Relaxed point defects in MgS2Ge2 (P-3m1)

Each is one defect in a periodic cell, named by the atoms that it adds and removes. Nearby atoms may have rearranged, and its site needn't be the most stable one. Unless it was free, the lattice is the bulk crystal's, which may come from another functional.

One Mg vacancy (Ge20Mg9S20, charge -2), relaxed in r2SCAN:
49
Lattice="-5.9938 -3.4605 7.7788 -9.9897 3.4605 0 -3.9959 -6.921 -7.7788" pbc="T T T"
S -11.929 -4.667 -6.503
S -7.994 -4.606 -6.513
Ge -16.012 -4.626 -4.335
Ge -11.971 -4.634 -4.31
Ge -7.985 -4.623 -4.275
Ge -3.994 -4.585 -4.316
Ge -10.002 -1.155 -4.285
Ge -9.988 -5.769 -3.491
Ge -5.968 -5.778 -3.523
Ge -13.994 -5.75 -3.524
Ge -12.002 -2.322 -3.525
Ge -7.995 -2.31 -3.506
S -13.977 -5.75 -1.276
S -17.946 -5.738 -1.253
S -5.992 -5.744 -1.272
S -11.997 -2.297 -1.275
S -7.984 -2.298 -1.261
S -4.014 -2.285 -1.255
S -9.997 1.116 -1.272
S -9.964 -5.744 -1.25
Mg -11.959 -6.958 -0.002
Mg -8.013 -6.971 0.007
Mg -16.04 -6.93 -0.01
Mg -13.998 -3.461 -0.019
Mg -9.994 -3.459 -0.001
Mg -5.991 -3.458 0.016
Mg -8.034 0.041 0.001
Mg -3.952 0.011 0.012
Mg -11.977 0.053 -0.006
S -9.992 -8.034 1.27
S -15.974 -4.633 1.256
S -12.005 -4.62 1.26
S -7.99 -4.621 1.275
S -13.995 -1.175 1.271
S -10.024 -1.174 1.251
S -6.011 -1.168 1.276
S -2.041 -1.18 1.252
Ge -11.987 -4.607 3.505
Ge -7.983 -4.597 3.524
Ge -5.992 -1.168 3.524
Ge -14.014 -1.138 3.522
Ge -9.997 -1.148 3.491
Ge -9.982 -5.765 4.285
Ge -15.99 -2.333 4.313
Ge -11.998 -2.294 4.276
Ge -8.014 -2.285 4.31
Ge -3.971 -2.29 4.334
S -11.994 -2.313 6.514
S -8.061 -2.251 6.502

One Ge vacancy (Ge19Mg10S20, charge -2), loosely relaxed in r2SCAN:
49
Lattice="-5.9938 -3.4605 7.7788 -9.9897 3.4605 0 -3.9959 -6.921 -7.7788" pbc="T T T"
S -11.978 -4.615 -6.526
S -7.995 -4.635 -6.524
Ge -7.806 -4.684 -4.267
Ge -15.825 -4.405 -4.271
Ge -11.905 -4.423 -4.268
Ge -10.149 -1.186 -4.265
Ge -5.463 -5.375 -3.562
Ge -4.144 -2.9 -3.563
Ge -12.513 -2.019 -3.568
Ge -9.953 -5.753 -3.533
Ge -13.888 -5.717 -3.514
Ge -8.091 -2.33 -3.545
S -13.953 -5.76 -1.271
S -9.989 -5.76 -1.295
S -17.947 -5.736 -1.293
S -5.925 -5.724 -1.326
S -3.997 -2.35 -1.303
S -11.976 -2.276 -1.28
S -7.995 -2.309 -1.282
S -9.983 1.203 -1.252
Mg -15.973 -6.89 0.003
Mg -10.007 -3.473 -0.037
Mg -5.957 -3.503 -0.029
Mg -13.958 -3.419 -0.039
Mg -12.002 -0.026 -0.036
Mg -7.998 -0.002 -0.02
Mg -3.983 -0.017 -0.012
Mg -9.98 -10.245 0.082
Mg -11.884 -6.988 0.088
Mg -8.119 -6.994 0.091
S -6.004 -1.197 1.249
S -8.002 -4.663 1.267
S -15.991 -4.589 1.262
S -11.995 -4.639 1.261
S -13.973 -1.157 1.305
S -9.984 -1.168 1.261
S -1.979 -1.151 1.27
S -10.02 -8.084 1.382
Ge -8.158 -4.826 3.505
Ge -11.95 -4.74 3.512
Ge -6.01 -1.204 3.493
Ge -13.959 -1.128 3.532
Ge -9.983 -1.145 3.502
Ge -11.977 -2.369 4.269
Ge -8.05 -2.426 4.252
Ge -16.013 -2.299 4.285
Ge -3.892 -2.192 4.254
S -11.972 -2.302 6.514
S -8.006 -2.328 6.481

One Ge vacancy (Ge19Mg10S20, charge -4), loosely relaxed in r2SCAN:
49
Lattice="-5.9938 -3.4605 7.7788 -9.9897 3.4605 0 -3.9959 -6.921 -7.7788" pbc="T T T"
S -11.972 -4.624 -6.523
S -7.97 -4.637 -6.518
Ge -7.821 -4.681 -4.239
Ge -15.946 -4.442 -4.247
Ge -11.996 -4.379 -4.244
Ge -10.176 -1.245 -4.239
Ge -9.973 -5.674 -3.56
Ge -3.972 -2.919 -3.578
Ge -8.034 -2.312 -3.562
Ge -12.571 -1.95 -3.614
Ge -13.948 -5.728 -3.544
Ge -5.493 -5.5 -3.539
S -17.953 -5.762 -1.301
S -13.952 -5.769 -1.276
S -6.009 -5.781 -1.26
S -9.991 -5.735 -1.302
S -12.022 -2.261 -1.299
S -7.994 -2.3 -1.283
S -4.008 -2.309 -1.272
S -9.988 1.187 -1.265
Mg -15.966 -6.894 0.002
Mg -10.013 -3.465 -0.035
Mg -5.96 -3.509 -0.029
Mg -13.986 -3.43 -0.031
Mg -12.027 -0.009 -0.032
Mg -8 0.001 -0.014
Mg -3.968 -0.028 -0.015
Mg -9.971 -10.26 0.07
Mg -11.856 -6.988 0.081
Mg -8.068 -6.967 0.061
S -9.951 -8.087 1.339
S -15.969 -4.612 1.27
S -11.98 -4.643 1.266
S -7.982 -4.615 1.262
S -13.974 -1.175 1.307
S -9.994 -1.167 1.261
S -5.998 -1.171 1.261
S -1.976 -1.174 1.262
Ge -11.873 -4.764 3.542
Ge -8.13 -4.723 3.532
Ge -9.986 -1.144 3.524
Ge -6.004 -1.118 3.522
Ge -13.981 -1.175 3.552
Ge -11.961 -2.396 4.249
Ge -7.985 -2.366 4.229
Ge -16.006 -2.344 4.248
Ge -3.939 -2.267 4.227
S -11.971 -2.303 6.512
S -7.991 -2.306 6.482

One Ge vacancy (Ge19Mg10S20, charge -1, atomic moments summing to 0.7 μB), loosely relaxed in r2SCAN:
49
Lattice="-5.9938 -3.4605 7.7788 -9.9897 3.4605 0 -3.9959 -6.921 -7.7788" pbc="T T T"
S -11.975 -4.62 -6.517
S -7.976 -4.635 -6.513
Ge -7.815 -4.665 -4.271
Ge -11.949 -4.472 -4.273
Ge -15.849 -4.429 -4.288
Ge -10.143 -1.141 -4.284
Ge -12.439 -2.063 -3.572
Ge -13.929 -5.74 -3.51
Ge -9.943 -5.749 -3.523
Ge -5.494 -5.43 -3.525
Ge -4.104 -2.835 -3.541
Ge -8.102 -2.328 -3.54
S -13.946 -5.768 -1.272
S -17.939 -5.736 -1.291
S -9.99 -5.75 -1.297
S -5.941 -5.719 -1.306
S -12.019 -2.27 -1.307
S -8.008 -2.293 -1.29
S -4.002 -2.338 -1.295
S -9.98 1.211 -1.256
Mg -15.965 -6.897 -0.006
Mg -9.992 -3.473 -0.023
Mg -5.96 -3.495 -0.021
Mg -13.977 -3.427 -0.044
Mg -12.006 -0.014 -0.039
Mg -8.002 0.002 -0.019
Mg -3.98 -0.011 -0.005
Mg -9.978 -10.243 0.074
Mg -11.871 -6.996 0.086
Mg -8.135 -7.005 0.105
S -10 -1.174 1.247
S -7.995 -4.664 1.26
S -15.99 -4.6 1.259
S -11.985 -4.634 1.263
S -13.971 -1.163 1.298
S -6.007 -1.193 1.255
S -1.979 -1.152 1.261
S -9.997 -8.101 1.389
Ge -8.131 -4.796 3.492
Ge -11.973 -4.738 3.503
Ge -9.985 -1.164 3.484
Ge -6.007 -1.201 3.493
Ge -13.943 -1.128 3.519
Ge -11.967 -2.368 4.28
Ge -8.045 -2.413 4.256
Ge -16.001 -2.272 4.286
Ge -3.899 -2.203 4.263
S -11.966 -2.303 6.517
S -8.002 -2.323 6.48

One Ge vacancy (Ge19Mg10S20, charge -3, atomic moments summing to 0.7 μB), loosely relaxed in r2SCAN:
49
Lattice="-5.9938 -3.4605 7.7788 -9.9897 3.4605 0 -3.9959 -6.921 -7.7788" pbc="T T T"
S -11.973 -4.618 -6.526
S -7.978 -4.637 -6.522
Ge -7.827 -4.68 -4.254
Ge -15.89 -4.433 -4.259
Ge -11.954 -4.385 -4.26
Ge -10.159 -1.22 -4.254
Ge -4.047 -2.928 -3.569
Ge -8.055 -2.316 -3.553
Ge -12.555 -1.962 -3.599
Ge -13.917 -5.72 -3.529
Ge -9.973 -5.71 -3.547
Ge -5.511 -5.453 -3.542
S -13.951 -5.764 -1.274
S -5.982 -5.76 -1.283
S -17.949 -5.749 -1.295
S -9.991 -5.744 -1.299
S -12.007 -2.263 -1.291
S -7.995 -2.304 -1.282
S -4.002 -2.332 -1.287
S -9.986 1.195 -1.258
Mg -15.966 -6.892 0.001
Mg -10.014 -3.465 -0.037
Mg -5.961 -3.505 -0.025
Mg -13.971 -3.426 -0.035
Mg -12.016 -0.016 -0.032
Mg -7.999 0 -0.018
Mg -3.975 -0.027 -0.018
Mg -9.972 -10.253 0.074
Mg -11.862 -6.988 0.088
Mg -8.084 -6.975 0.07
S -15.974 -4.602 1.265
S -11.982 -4.643 1.264
S -7.991 -4.634 1.266
S -13.974 -1.168 1.304
S -9.987 -1.167 1.262
S -6 -1.182 1.255
S -1.977 -1.162 1.266
S -9.972 -8.085 1.36
Ge -11.896 -4.756 3.528
Ge -8.137 -4.779 3.519
Ge -13.967 -1.152 3.539
Ge -6.015 -1.16 3.506
Ge -9.981 -1.143 3.513
Ge -8.019 -2.402 4.242
Ge -3.924 -2.231 4.243
Ge -11.967 -2.384 4.258
Ge -16.003 -2.324 4.267
S -11.971 -2.302 6.513
S -7.997 -2.315 6.483

One interstitial Ge atom (Ge21Mg10S20, charge +2), relaxed in r2SCAN:
51
Lattice="-5.9938 -3.4605 7.7788 -9.9897 3.4605 0 -3.9959 -6.921 -7.7788" pbc="T T T"
S -7.99 -4.636 -6.495
S -11.933 -4.668 -6.428
Ge -13.949 -3.456 -5.653
Ge -7.956 -4.599 -4.262
Ge -9.988 -1.202 -4.295
Ge -16.029 -4.651 -4.167
Ge -11.876 -4.705 -4.123
Ge -3.967 -4.531 -4.115
Ge -13.966 -5.814 -3.46
Ge -7.981 -2.308 -3.485
Ge -9.867 -5.833 -3.434
Ge -5.984 -5.753 -3.444
Ge -11.951 -2.34 -3.448
S -17.95 -5.741 -1.287
S -7.991 -2.321 -1.256
S -9.991 1.105 -1.306
S -9.953 -5.795 -1.206
S -13.991 -5.741 -1.235
S -5.968 -5.738 -1.222
S -11.966 -2.321 -1.226
S -3.976 -2.259 -1.208
Mg -15.933 -6.91 -0.007
Mg -12.036 -6.866 0.011
Mg -7.931 -6.878 0.003
Mg -9.98 -3.467 0.028
Mg -13.972 -3.448 0.034
Mg -6 -3.444 0.023
Mg -7.993 -0.065 -0.029
Mg -12.001 -0.048 -0.019
Mg -4.073 0.039 -0.01
S -10.009 -1.139 1.249
S -15.992 -4.648 1.255
S -11.977 -4.617 1.292
S -8.001 -4.622 1.277
S -2.018 -1.155 1.305
S -13.99 -1.147 1.265
S -5.998 -1.141 1.27
S -9.993 -8.033 1.35
Ge -11.997 -4.613 3.522
Ge -7.98 -4.603 3.5
Ge -13.987 -1.217 3.488
Ge -10.022 -1.166 3.476
Ge -6.002 -1.166 3.496
Ge -15.997 -2.36 4.216
Ge -4.043 -2.382 4.238
Ge -8.018 -2.29 4.216
Ge -9.98 -5.671 4.342
Ge -11.992 -2.319 4.291
S -12.028 -2.273 6.527
S -8.083 -2.231 6.472
Mg -6.047 -3.437 6.957

One interstitial Ge atom (Ge21Mg10S20, charge -2), loosely relaxed in r2SCAN:
51
Lattice="-5.9938 -3.4605 7.7788 -9.9897 3.4605 0 -3.9959 -6.921 -7.7788" pbc="T T T"
S -7.986 -4.626 -6.476
S -11.578 -5.014 -6.251
Ge -13.09 -2.953 -6.223
Ge -14.958 -4.028 -4.924
Ge -10.035 -1.186 -4.318
Ge -7.946 -4.642 -4.231
Ge -11.781 -4.835 -3.996
Ge -3.997 -4.355 -3.99
Ge -12.071 -2.406 -3.869
Ge -13.961 -5.78 -3.502
Ge -5.917 -5.715 -3.49
Ge -8.034 -2.32 -3.493
Ge -9.806 -5.939 -3.368
S -11.999 -2.356 -1.34
S -10.034 0.963 -1.3
S -18.138 -5.888 -1.221
S -14.084 -5.771 -1.25
S -6.029 -5.818 -1.241
S -7.999 -2.356 -1.245
S -4.055 -2.221 -1.161
S -9.914 -5.835 -1.134
Mg -13.961 -3.428 -0.058
Mg -16.075 -6.941 -0.002
Mg -10.068 -3.457 -0.014
Mg -12.092 -0.169 -0.031
Mg -7.99 -7.016 0.055
Mg -12.061 -6.839 0.063
Mg -6.015 -3.508 0.076
Mg -8.018 -0.117 0.057
Mg -4.147 0.014 0.082
S -15.919 -4.631 1.227
S -2.3 -1.344 1.22
S -12.055 -4.552 1.298
S -8.023 -4.586 1.318
S -14.057 -1.218 1.299
S -10.059 -1.176 1.281
S -6.042 -1.248 1.342
S -10.093 -7.533 1.548
Ge -12.05 -4.57 3.541
Ge -10.025 -1.16 3.524
Ge -7.969 -4.528 3.556
Ge -5.771 -1.301 3.587
Ge -14.008 -0.989 3.554
Ge -15.964 -2.324 4.223
Ge -7.935 -2.203 4.248
Ge -12.074 -2.272 4.274
Ge -3.566 -2.134 4.293
Ge -10.009 -5.549 4.4
S -12.073 -2.326 6.529
S -8.176 -2.19 6.5
Mg -6.456 -3.713 7.32

One interstitial Ge atom (Ge21Mg10S20, charge -4), loosely relaxed in r2SCAN:
51
Lattice="-5.9938 -3.4605 7.7788 -9.9897 3.4605 0 -3.9959 -6.921 -7.7788" pbc="T T T"
S -7.954 -4.682 -6.544
S -11.979 -4.636 -6.516
Ge -11.851 -4.968 -4.268
Ge -7.763 -4.657 -4.268
Ge -15.858 -4.301 -4.264
Ge -14.159 -2.505 -4.165
Ge -10.353 -1.335 -4.198
Ge -14.059 -5.856 -3.582
Ge -9.743 -5.895 -3.616
Ge -4.275 -2.5 -3.499
Ge -8.229 -2.346 -3.541
Ge -12.044 -2.788 -3.194
Ge -5.635 -4.618 -2.914
S -9.989 -5.611 -1.404
S -17.908 -5.853 -1.338
S -14.007 -5.742 -1.304
S -7.932 -2.311 -1.269
S -9.98 1.112 -1.273
S -3.953 -2.332 -1.205
S -6.05 -5.89 -1.006
S -11.877 -2.359 -1.008
Mg -8.107 -6.975 -0.181
Mg -12.104 -6.868 -0.165
Mg -15.969 -6.972 0.001
Mg -3.948 -0.069 0.009
Mg -7.954 -0.009 0.01
Mg -13.991 -3.477 0.134
Mg -5.965 -3.531 0.112
Mg -9.898 -3.418 0.08
Mg -11.97 0.027 0.078
S -10.177 -8.022 0.726
S -1.986 -1.182 1.231
S -15.975 -4.776 1.341
S -12 -4.655 1.3
S -5.982 -1.184 1.301
S -9.977 -1.104 1.31
S -8.063 -4.539 1.354
S -13.967 -1.207 1.367
Ge -9.068 -7.498 2.649
Ge -12.177 -4.687 3.54
Ge -8.246 -4.624 3.622
Ge -14.163 -1.316 3.617
Ge -5.855 -1.314 3.567
Ge -10.053 -1.25 3.553
Ge -3.795 -2.455 4.157
Ge -16.246 -2.45 4.248
Ge -7.979 -2.332 4.198
Ge -12.097 -2.403 4.255
S -8.062 -2.333 6.429
S -11.957 -2.36 6.509
Mg -6.027 -3.491 7.704

One interstitial Ge atom (Ge21Mg10S20, charge +1, atomic moments summing to 0.6 μB), relaxed in r2SCAN:
51
Lattice="-5.9938 -3.4605 7.7788 -9.9897 3.4605 0 -3.9959 -6.921 -7.7788" pbc="T T T"
S -7.941 -4.635 -6.483
S -11.767 -4.769 -6.383
Ge -13.966 -3.475 -6.114
Ge -9.98 -1.202 -4.282
Ge -15.973 -4.627 -4.194
Ge -7.963 -4.615 -4.246
Ge -11.899 -4.671 -4.135
Ge -3.974 -4.557 -4.14
Ge -13.952 -5.796 -3.465
Ge -5.974 -5.758 -3.458
Ge -11.968 -2.328 -3.464
Ge -7.972 -2.316 -3.481
Ge -9.908 -5.804 -3.419
S -17.938 -5.74 -1.256
S -10.008 1.073 -1.306
S -13.986 -5.756 -1.23
S -9.931 -5.788 -1.189
S -5.966 -5.743 -1.225
S -11.974 -2.325 -1.231
S -7.987 -2.319 -1.247
S -3.986 -2.249 -1.204
Mg -15.922 -6.936 0.026
Mg -7.933 -6.865 0.044
Mg -11.999 -6.842 0.045
Mg -13.991 -3.464 0.03
Mg -9.984 -3.46 0.032
Mg -5.987 -3.448 0.03
Mg -12.045 -0.064 0.012
Mg -7.992 -0.062 0.007
Mg -4.084 0.024 0.034
S -15.994 -4.661 1.265
S -11.999 -4.577 1.296
S -7.986 -4.582 1.289
S -2.24 -1.294 1.347
S -14.02 -1.192 1.281
S -6.019 -1.173 1.291
S -10.026 -1.133 1.257
S -9.975 -7.822 1.392
Ge -11.985 -4.615 3.529
Ge -7.99 -4.609 3.515
Ge -13.976 -1.182 3.51
Ge -10.014 -1.157 3.487
Ge -5.982 -1.155 3.522
Ge -15.984 -2.355 4.217
Ge -8.011 -2.288 4.227
Ge -9.982 -5.717 4.346
Ge -11.985 -2.321 4.299
Ge -3.982 -2.329 4.269
S -12.026 -2.283 6.537
S -8.108 -2.217 6.481
Mg -6.061 -3.448 6.817

One interstitial Ge atom (Ge21Mg10S20, charge -1, atomic moments summing to 0.6 μB), loosely relaxed in r2SCAN:
51
Lattice="-5.9938 -3.4605 7.7788 -9.9897 3.4605 0 -3.9959 -6.921 -7.7788" pbc="T T T"
S -7.996 -4.632 -6.492
S -11.646 -5.019 -6.279
Ge -12.975 -2.866 -6.156
Ge -14.94 -4.006 -4.948
Ge -7.944 -4.616 -4.251
Ge -9.978 -1.147 -4.301
Ge -11.804 -4.798 -4.028
Ge -4.003 -4.36 -4.011
Ge -12.007 -2.341 -3.683
Ge -13.979 -5.774 -3.53
Ge -5.927 -5.723 -3.505
Ge -7.989 -2.31 -3.495
Ge -9.816 -5.881 -3.388
S -6.043 -5.853 -1.258
S -14.14 -5.769 -1.283
S -12.018 -2.384 -1.319
S -7.998 -2.386 -1.252
S -10.041 0.951 -1.291
S -9.941 -5.848 -1.153
S -4.053 -2.24 -1.177
S -18.209 -5.937 -1.119
Mg -16.067 -6.984 0.012
Mg -12.108 -6.836 0.015
Mg -14.009 -3.462 -0.033
Mg -10.04 -3.497 0.001
Mg -12.101 -0.154 -0.025
Mg -8.031 -0.151 0.024
Mg -8.005 -6.995 0.07
Mg -6.016 -3.518 0.056
Mg -4.161 0.01 0.061
S -15.95 -4.663 1.245
S -2.303 -1.331 1.229
S -12.059 -4.564 1.275
S -8.011 -4.606 1.302
S -14.062 -1.216 1.292
S -10.073 -1.193 1.257
S -6.04 -1.249 1.336
S -10.141 -7.563 1.522
Ge -12.013 -4.569 3.519
Ge -7.936 -4.522 3.537
Ge -9.993 -1.161 3.497
Ge -13.96 -0.972 3.546
Ge -5.77 -1.249 3.576
Ge -15.927 -2.28 4.238
Ge -12.029 -2.276 4.27
Ge -7.908 -2.204 4.253
Ge -9.961 -5.55 4.387
Ge -3.586 -2.113 4.378
S -12.086 -2.342 6.523
S -8.182 -2.202 6.501
Mg -6.482 -3.732 7.342

One interstitial Ge atom (Ge21Mg10S20, charge -3, atomic moments summing to 0.6 μB), loosely relaxed in r2SCAN:
51
Lattice="-5.9938 -3.4605 7.7788 -9.9897 3.4605 0 -3.9959 -6.921 -7.7788" pbc="T T T"
S -7.936 -4.705 -6.535
S -11.99 -4.638 -6.527
Ge -11.839 -4.926 -4.289
Ge -7.795 -4.595 -4.26
Ge -15.728 -4.459 -4.326
Ge -10.431 -1.275 -4.218
Ge -14.307 -2.501 -4.014
Ge -13.96 -5.935 -3.564
Ge -9.747 -5.838 -3.612
Ge -4.227 -2.433 -3.506
Ge -8.311 -2.295 -3.548
Ge -12.119 -2.789 -3.157
Ge -5.756 -4.541 -2.811
S -17.899 -5.866 -1.352
S -9.993 -5.63 -1.399
S -14.015 -5.747 -1.309
S -7.976 -2.297 -1.279
S -9.961 1.111 -1.294
S -3.91 -2.325 -1.229
S -6.071 -5.943 -1.002
S -11.895 -2.386 -0.986
Mg -8.104 -7.002 -0.169
Mg -12.095 -6.857 -0.146
Mg -15.947 -6.995 0.017
Mg -3.939 -0.07 -0.012
Mg -11.951 -0.002 0.041
Mg -7.949 -0.026 -0.014
Mg -6.002 -3.564 0.094
Mg -14.006 -3.503 0.128
Mg -9.899 -3.445 0.081
S -10.154 -8.022 0.75
S -1.955 -1.207 1.202
S -16.01 -4.778 1.315
S -12.015 -4.661 1.311
S -13.951 -1.203 1.341
S -5.964 -1.214 1.273
S -9.954 -1.13 1.302
S -8.072 -4.617 1.353
Ge -9.115 -7.591 2.712
Ge -12.211 -4.688 3.549
Ge -10.022 -1.294 3.535
Ge -5.857 -1.241 3.529
Ge -8.207 -4.599 3.613
Ge -14.089 -1.232 3.579
Ge -16.19 -2.377 4.235
Ge -3.797 -2.351 4.176
Ge -7.941 -2.321 4.213
Ge -12.074 -2.401 4.268
S -8.045 -2.3 6.437
S -11.952 -2.356 6.512
Mg -6.017 -3.49 7.675

One interstitial S atom (Ge20Mg10S21, charge +2), loosely relaxed in r2SCAN:
51
Lattice="-5.9938 -3.4605 7.7788 -9.9897 3.4605 0 -3.9959 -6.921 -7.7788" pbc="T T T"
S -12.044 -4.842 -6.677
S -8.07 -4.677 -6.575
Ge -12.17 -4.953 -4.484
Ge -4.298 -4.57 -4.478
S -12.542 -2.652 -4.498
Ge -8.108 -4.627 -4.358
Ge -16.032 -4.595 -4.306
Ge -14.153 -5.886 -3.508
Ge -6.148 -5.788 -3.508
Ge -10.074 -5.736 -3.535
Ge -7.87 -2.381 -3.503
Ge -11.281 -1.754 -2.92
S -18.01 -5.771 -1.26
S -14.064 -5.76 -1.291
S -6.053 -5.756 -1.286
S -10.083 -5.723 -1.32
S -8.02 -2.364 -1.289
S -3.999 -2.373 -1.28
S -10.02 1.083 -1.314
S -12.039 -2.339 -1.017
Mg -16.023 -7.026 -0.06
Mg -12.122 -6.923 -0.111
Mg -8.091 -6.922 -0.075
Mg -7.99 -0.125 -0.082
Mg -14.182 -3.541 0.029
Mg -6.021 -3.491 -0.011
Mg -4.041 -0.054 -0.045
Mg -9.971 -3.524 0.119
Mg -12.03 -0.004 0.165
S -10.201 -8.004 1.101
S -12.068 -4.652 1.232
S -8.016 -4.683 1.227
S -6.005 -1.229 1.233
S -2.026 -1.168 1.245
S -16.099 -4.707 1.276
S -14.045 -1.199 1.269
S -9.992 -1.194 1.271
Ge -15.555 -4.332 3.381
Ge -11.905 -4.675 3.452
Ge -7.958 -4.615 3.451
Ge -10.016 -1.242 3.492
Ge -13.896 -1.062 3.493
Ge -6.056 -1.149 3.46
Ge -9.88 -5.821 4.287
Ge -11.986 -2.383 4.251
Ge -8.014 -2.328 4.257
Ge -4.027 -2.233 4.278
Ge -15.893 -2.113 4.265
S -12.004 -2.367 6.469
S -8.033 -2.343 6.477
Mg -6.065 -3.512 7.676

One interstitial S atom (Ge20Mg10S21, charge -2), loosely relaxed in r2SCAN:
51
Lattice="-5.9938 -3.4605 7.7788 -9.9897 3.4605 0 -3.9959 -6.921 -7.7788" pbc="T T T"
S -7.802 -4.626 -6.506
S -11.259 -5.018 -6.423
S -13.983 -3.499 -5.748
Ge -4.019 -4.823 -4.433
Ge -15.872 -4.555 -4.369
Ge -12.151 -4.529 -4.439
Ge -8.079 -4.652 -4.276
Ge -9.96 -1.131 -4.225
Ge -13.986 -5.819 -3.487
Ge -6.061 -5.754 -3.481
Ge -10.153 -5.725 -3.54
Ge -4.005 -2.486 -3.529
Ge -11.96 -2.29 -3.474
Ge -7.975 -2.337 -3.522
S -9.889 -5.726 -1.279
S -7.964 -2.307 -1.276
S -4.002 -2.266 -1.272
S -13.953 -5.762 -1.238
S -17.945 -5.749 -1.19
S -5.955 -5.732 -1.239
S -11.967 -2.313 -1.237
S -10.011 1.162 -1.204
Mg -15.874 -6.936 0.019
Mg -11.929 -6.789 -0.001
Mg -7.92 -6.83 0.009
Mg -14.027 -3.486 0.039
Mg -9.953 -3.47 0.02
Mg -5.922 -3.444 0.04
Mg -12.083 -0.062 0.019
Mg -7.997 -0.054 0.012
Mg -4.1 -0.002 0.041
S -16.011 -4.649 1.305
S -12.035 -4.494 1.261
S -7.922 -4.504 1.292
S -14.063 -1.288 1.303
S -6.103 -1.26 1.279
S -10.025 -1.134 1.278
S -9.949 -7.305 1.351
S -2.736 -1.577 1.411
Ge -11.952 -4.661 3.494
Ge -8.031 -4.663 3.53
Ge -9.976 -1.206 3.521
Ge -5.975 -1.153 3.517
Ge -13.975 -1.106 3.538
Ge -11.989 -2.354 4.251
Ge -15.966 -2.278 4.307
Ge -7.957 -2.349 4.295
Ge -3.893 -2.227 4.292
S -11.971 -2.311 6.487
S -8.026 -2.252 6.555
Mg -5.988 -3.383 7.425

One interstitial S atom (Ge20Mg10S21, charge -4), loosely relaxed in r2SCAN:
51
Lattice="-5.9938 -3.4605 7.7788 -9.9897 3.4605 0 -3.9959 -6.921 -7.7788" pbc="T T T"
S -11.916 -4.641 -6.587
S -7.984 -4.692 -6.39
Ge -6.447 -7.519 -4.568
Ge -12.08 -5.181 -4.358
Ge -3.804 -4.664 -4.205
Ge -8.158 -4.376 -4.163
Ge -10.194 -0.977 -4.212
S -14.458 -4.335 -3.655
Ge -11.887 -2.654 -3.617
Ge -8.147 -2.053 -3.557
Ge -9.883 -5.898 -3.535
Ge -6.059 -5.312 -3.54
Ge -15.071 -6.342 -2.812
S -3.976 -2.357 -1.357
S -9.984 1.21 -1.358
S -9.963 -5.768 -1.265
S -18.008 -5.731 -1.284
S -6.015 -5.704 -1.298
S -11.94 -2.349 -1.312
S -7.981 -2.246 -1.301
S -13.822 -5.834 -0.963
Mg -11.967 -0.031 -0.093
Mg -7.957 0.041 -0.076
Mg -4.032 -0.037 -0.12
Mg -7.997 -6.909 -0.04
Mg -13.945 -3.459 -0.009
Mg -5.97 -3.454 -0.004
Mg -9.987 -3.438 -0.013
Mg -11.92 -6.982 0.125
Mg -15.897 -6.93 0.154
S -2.05 -1.104 1.057
S -13.945 -1.181 1.247
S -9.951 -1.061 1.221
S -9.948 -8.11 1.297
S -16.024 -4.555 1.296
S -11.935 -4.627 1.31
S -8.005 -4.561 1.255
S -5.962 -1.202 1.297
Ge -9.493 -0.459 3.39
Ge -8.039 -4.411 3.514
Ge -13.768 -1.343 3.526
Ge -11.998 -4.609 3.571
Ge -5.759 -1.329 3.585
Ge -11.573 -2.304 4.118
Ge -9.955 -5.783 4.154
Ge -15.996 -2.109 4.156
Ge -7.95 -2.108 4.227
Ge -13.701 0.989 4.226
S -11.912 -2.335 6.444
S -7.984 -2.266 6.476
Mg -15.948 0.005 7.728

One interstitial S atom (Ge20Mg10S21, charge +1, atomic moments summing to 0.6 μB), loosely relaxed in r2SCAN:
51
Lattice="-5.9938 -3.4605 7.7788 -9.9897 3.4605 0 -3.9959 -6.921 -7.7788" pbc="T T T"
S -12.059 -4.842 -6.659
S -8.072 -4.692 -6.572
Ge -4.317 -4.662 -4.539
S -12.472 -2.565 -4.514
Ge -12.172 -4.825 -4.442
Ge -8.106 -4.583 -4.352
Ge -16.035 -4.598 -4.309
Ge -14.13 -5.838 -3.496
Ge -6.177 -5.797 -3.514
Ge -10.075 -5.707 -3.541
Ge -3.81 -2.474 -3.497
Ge -7.862 -2.334 -3.503
Ge -11.639 -1.225 -2.862
S -18.016 -5.798 -1.266
S -14.071 -5.766 -1.276
S -10.057 -5.773 -1.326
S -6.026 -5.785 -1.295
S -8.01 -2.382 -1.282
S -4.012 -2.404 -1.276
S -10.037 1.049 -1.343
S -11.989 -2.442 -1.081
Mg -8.05 -6.962 -0.054
Mg -12.128 -6.923 -0.116
Mg -8.009 -0.132 -0.08
Mg -4.045 -0.075 -0.054
Mg -0.071 -0.086 -0.09
Mg -16.041 -7.009 -0.016
Mg -14.086 -3.512 0.05
Mg -6.043 -3.511 -0.019
Mg -10.002 -3.536 0.054
Mg -12.074 -0.113 0.156
S -10.229 -8.034 1.047
S -8.032 -4.702 1.218
S -6.012 -1.238 1.233
S -2.04 -1.213 1.238
S -16.028 -4.683 1.29
S -12.034 -4.684 1.261
S -14.08 -1.206 1.292
S -10.004 -1.202 1.263
Ge -7.917 -4.634 3.44
Ge -11.834 -4.697 3.486
Ge -15.645 -4.388 3.471
Ge -9.991 -1.194 3.486
Ge -13.851 -1.051 3.505
Ge -6.049 -1.133 3.462
Ge -11.941 -2.38 4.249
Ge -8.012 -2.336 4.237
Ge -15.824 -2.123 4.231
Ge -4.019 -2.231 4.277
S -12.014 -2.368 6.473
S -8.054 -2.367 6.459
